Relaxed structures: P4/nmm LaOF(100) on Fm-3m HfO2(110)

3 cells of LaOF(100) on 4 of HfO2(110), with [011] along [1-10]; the film is strained by +1.4% and +0.4% in the plane and −0.6% along its normal. The learned potential PET-MAD placed the film on the substrate, for up to three pairs of terminations. DFT then relaxed up to 6 Å on each side of the interface, with the rest of the substrate held and the rest of the film rigid, and the same atoms of each slab alone.

The interface (27 F, 44 Hf, 27 La and 115 O atoms), relaxed in r2SCAN+rVV10:
213
Lattice="7.1247 0 0 0 10.0759 0 0 0 50.4" pbc="T T F"
O 1.782 1.212 7.065
O 5.344 1.212 7.065
O 1.782 3.824 7.062
O 5.344 3.824 7.062
O 1.782 6.25 7.065
O 5.344 6.25 7.065
O 1.782 8.862 7.062
O 5.344 8.862 7.062
Hf 0.001 5.034 7.32
Hf 3.563 5.034 7.32
Hf 0.001 10.072 7.32
Hf 3.563 10.072 7.32
Hf 1.783 2.517 8.717
Hf 5.345 2.517 8.717
Hf 1.783 7.554 8.717
Hf 5.345 7.554 8.717
O 0.001 1.262 8.889
O 3.563 1.262 8.889
O 0.002 3.763 8.888
O 3.564 3.763 8.888
O 0.001 6.3 8.889
O 3.563 6.3 8.889
O 0.002 8.801 8.888
O 3.564 8.801 8.888
Hf 3.561 0 10.741
Hf 7.124 0 10.741
O 1.782 1.262 10.669
O 5.344 1.262 10.669
O 1.782 3.783 10.669
O 5.344 3.783 10.669
Hf 3.561 5.038 10.741
Hf 7.124 5.038 10.741
O 1.782 6.3 10.669
O 5.344 6.3 10.669
O 1.782 8.821 10.669
O 5.344 8.821 10.669
O 0 1.259 12.455
O 3.562 1.259 12.455
Hf 1.781 2.519 12.455
Hf 5.343 2.519 12.455
O 0 3.779 12.455
O 3.562 3.779 12.455
O 0 6.297 12.455
O 3.562 6.297 12.455
Hf 1.781 7.557 12.455
Hf 5.343 7.557 12.455
O 0 8.816 12.455
O 3.562 8.816 12.455
Hf 0 0 14.236
Hf 3.562 0 14.236
O 1.781 1.259 14.236
O 5.343 1.259 14.236
O 1.781 3.779 14.236
O 5.343 3.779 14.236
Hf 0 5.038 14.236
Hf 3.562 5.038 14.236
O 1.781 6.297 14.236
O 5.343 6.297 14.236
O 1.781 8.816 14.236
O 5.343 8.816 14.236
O 0 1.259 16.017
O 3.562 1.259 16.017
Hf 1.781 2.519 16.017
Hf 5.343 2.519 16.017
O 0 3.779 16.017
O 3.562 3.779 16.017
O 0 6.297 16.017
O 3.562 6.297 16.017
Hf 1.781 7.557 16.017
Hf 5.343 7.557 16.017
O 0 8.816 16.017
O 3.562 8.816 16.017
Hf 0 0 17.798
Hf 3.562 0 17.798
O 1.781 1.259 17.798
O 5.343 1.259 17.798
O 1.781 3.779 17.798
O 5.343 3.779 17.798
Hf 0 5.038 17.798
Hf 3.562 5.038 17.798
O 1.781 6.297 17.798
O 5.343 6.297 17.798
O 1.781 8.816 17.798
O 5.343 8.816 17.798
O 0 1.259 19.579
O 3.562 1.259 19.579
Hf 1.781 2.519 19.579
Hf 5.343 2.519 19.579
O 0 3.779 19.579
O 3.562 3.779 19.579
O 0 6.297 19.579
O 3.562 6.297 19.579
Hf 1.781 7.557 19.579
Hf 5.343 7.557 19.579
O 0 8.816 19.579
O 3.562 8.816 19.579
O 5.355 1.048 21.322
Hf 3.591 5.017 21.337
Hf 7.116 4.98 21.314
O 5.383 6.064 21.29
Hf 3.566 10.068 21.341
Hf 7.108 10.056 21.289
O 1.751 1.065 21.381
O 1.812 3.585 21.379
O 5.302 3.554 21.433
O 1.754 6.113 21.413
O 1.836 8.629 21.371
O 5.289 8.6 21.408
O 3.566 1.436 23.141
O 0.02 3.992 23.141
O 3.646 6.431 23.064
O 0.003 8.995 23.08
O 7.069 1.45 23.2
O 3.519 3.891 23.23
Hf 1.834 7.557 23.172
O 3.554 8.958 23.247
Hf 1.721 2.631 23.31
O 7.106 6.545 23.252
Hf 5.336 2.568 23.36
Hf 5.344 7.68 23.368
Hf 0.024 0.034 24.736
Hf 3.435 0.115 24.842
Hf 3.692 5.038 24.825
O 1.757 1.225 24.915
Hf 7.109 5.266 24.86
O 1.965 6.209 24.867
O 5.481 3.805 25.026
O 5.23 6.3 25.005
O 1.662 8.715 24.957
O 5.274 1.157 25.069
O 1.562 3.745 25.1
O 5.499 8.815 25.099
F 0.441 0.197 26.933
F 3.429 4.96 26.924
O 0.259 5.595 26.916
La 2.484 7.344 26.899
O 3.155 9.696 26.877
La 0.435 3.21 27.254
La 5.277 10.038 27.571
O 5.66 2.211 27.711
F 4.723 7.648 27.998
O 1.68 7.607 29.021
F 1.852 2.48 29.09
La 6.576 6.471 29.144
La 4.392 3.205 29.286
O 6.634 4.172 29.274
La 1.918 9.988 29.306
O 4.046 0.756 29.423
F 6.589 9.218 29.482
F 4.253 5.628 29.667
O 0.558 5.898 31.24
La 2.745 6.796 31.236
F 0.621 0.88 31.255
O 5.342 2.488 31.299
La 0.418 3.48 31.312
F 2.862 4.093 31.345
F 5.277 7.566 31.331
O 2.87 9.166 31.27
La 5.138 0.059 31.355
O 4.092 0.832 33.307
F 1.729 2.501 33.307
La 4.262 3.217 33.306
O 6.467 4.191 33.307
F 4.104 5.86 33.307
La 6.636 6.576 33.306
O 1.717 7.549 33.307
F 6.479 9.218 33.307
La 1.887 9.934 33.306
La 5.125 0.112 35.324
F 0.535 0.827 35.323
O 5.298 2.501 35.325
La 0.375 3.47 35.324
F 2.91 4.186 35.323
O 0.548 5.859 35.325
La 2.75 6.829 35.324
F 5.285 7.544 35.323
O 2.923 9.218 35.325
O 4.092 0.832 37.341
F 1.729 2.501 37.342
La 4.262 3.217 37.34
O 6.467 4.191 37.341
F 4.104 5.86 37.342
La 6.636 6.576 37.34
O 1.717 7.549 37.341
F 6.479 9.218 37.342
La 1.887 9.934 37.34
La 5.127 0.094 39.322
La 0.377 3.452 39.322
La 2.752 6.811 39.322
F 0.545 0.817 39.365
O 5.302 2.491 39.362
F 2.92 4.175 39.365
O 0.552 5.85 39.362
F 5.295 7.534 39.365
O 2.927 9.209 39.362
O 4.136 0.797 41.393
F 1.747 2.491 41.375
O 6.511 4.155 41.393
F 4.122 5.849 41.375
O 1.761 7.514 41.393
F 6.496 9.208 41.375
La 4.297 3.2 41.466
La 6.672 6.559 41.466
La 1.922 9.918 41.466
La 5.174 0.066 43.278
F 0.567 0.804 43.317
O 5.447 2.385 43.347
La 0.424 3.425 43.278
F 2.942 4.163 43.317
O 0.697 5.744 43.347
La 2.799 6.784 43.278
F 5.317 7.521 43.317
O 3.072 9.102 43.347

The strained slab of P4/nmm LaOF(100) alone (27 F, 27 La and 27 O atoms), relaxed in r2SCAN+rVV10:
81
Lattice="7.1247 0 0 0 10.0759 0 0 0 30.24" pbc="T T F"
F 0.553 0.811 7.147
O 5.453 2.383 7.101
F 2.927 4.17 7.147
O 0.703 5.742 7.101
F 5.302 7.528 7.147
O 3.078 9.1 7.101
La 5.181 0.057 7.207
La 0.431 3.415 7.207
La 2.806 6.774 7.207
La 4.301 3.198 8.984
La 6.676 6.556 8.984
La 1.926 9.915 8.984
O 4.133 0.798 9.062
F 1.75 2.483 9.087
O 6.507 4.157 9.062
F 4.125 5.841 9.087
O 1.758 7.515 9.062
F 6.5 9.2 9.087
La 5.147 0.079 11.121
F 0.559 0.805 11.085
O 5.321 2.476 11.086
La 0.398 3.438 11.121
F 2.934 4.164 11.085
O 0.571 5.835 11.086
La 2.773 6.797 11.121
F 5.309 7.523 11.085
O 2.946 9.194 11.086
O 4.1 0.825 13.103
F 1.737 2.494 13.104
La 4.27 3.21 13.102
O 6.475 4.184 13.103
F 4.112 5.853 13.104
La 6.645 6.569 13.102
O 1.725 7.542 13.103
F 6.487 9.211 13.104
La 1.895 9.927 13.102
La 5.133 0.104 15.121
F 0.543 0.82 15.119
O 5.306 2.494 15.121
La 0.384 3.463 15.121
F 2.918 4.178 15.119
O 0.556 5.852 15.121
La 2.759 6.822 15.121
F 5.293 7.537 15.119
O 2.931 9.211 15.121
O 4.1 0.825 17.137
F 1.737 2.494 17.138
La 4.27 3.21 17.136
O 6.475 4.184 17.137
F 4.112 5.853 17.138
La 6.645 6.569 17.136
O 1.725 7.542 17.137
F 6.487 9.211 17.138
La 1.895 9.927 17.136
La 5.136 0.087 19.118
La 0.386 3.445 19.118
La 2.761 6.804 19.118
F 0.554 0.809 19.161
O 5.31 2.484 19.159
F 2.929 4.168 19.161
O 0.56 5.843 19.159
F 5.303 7.527 19.161
O 2.935 9.202 19.159
O 4.144 0.79 21.189
F 1.755 2.484 21.171
O 6.519 4.148 21.189
F 4.13 5.842 21.171
O 1.769 7.507 21.189
F 6.505 9.201 21.171
La 4.305 3.193 21.263
La 6.68 6.552 21.263
La 1.931 9.911 21.263
La 5.182 0.059 23.074
F 0.575 0.797 23.114
O 5.455 2.378 23.143
La 0.432 3.418 23.074
F 2.95 4.156 23.114
O 0.705 5.736 23.143
La 2.807 6.776 23.074
F 5.325 7.514 23.114
O 3.08 9.095 23.143
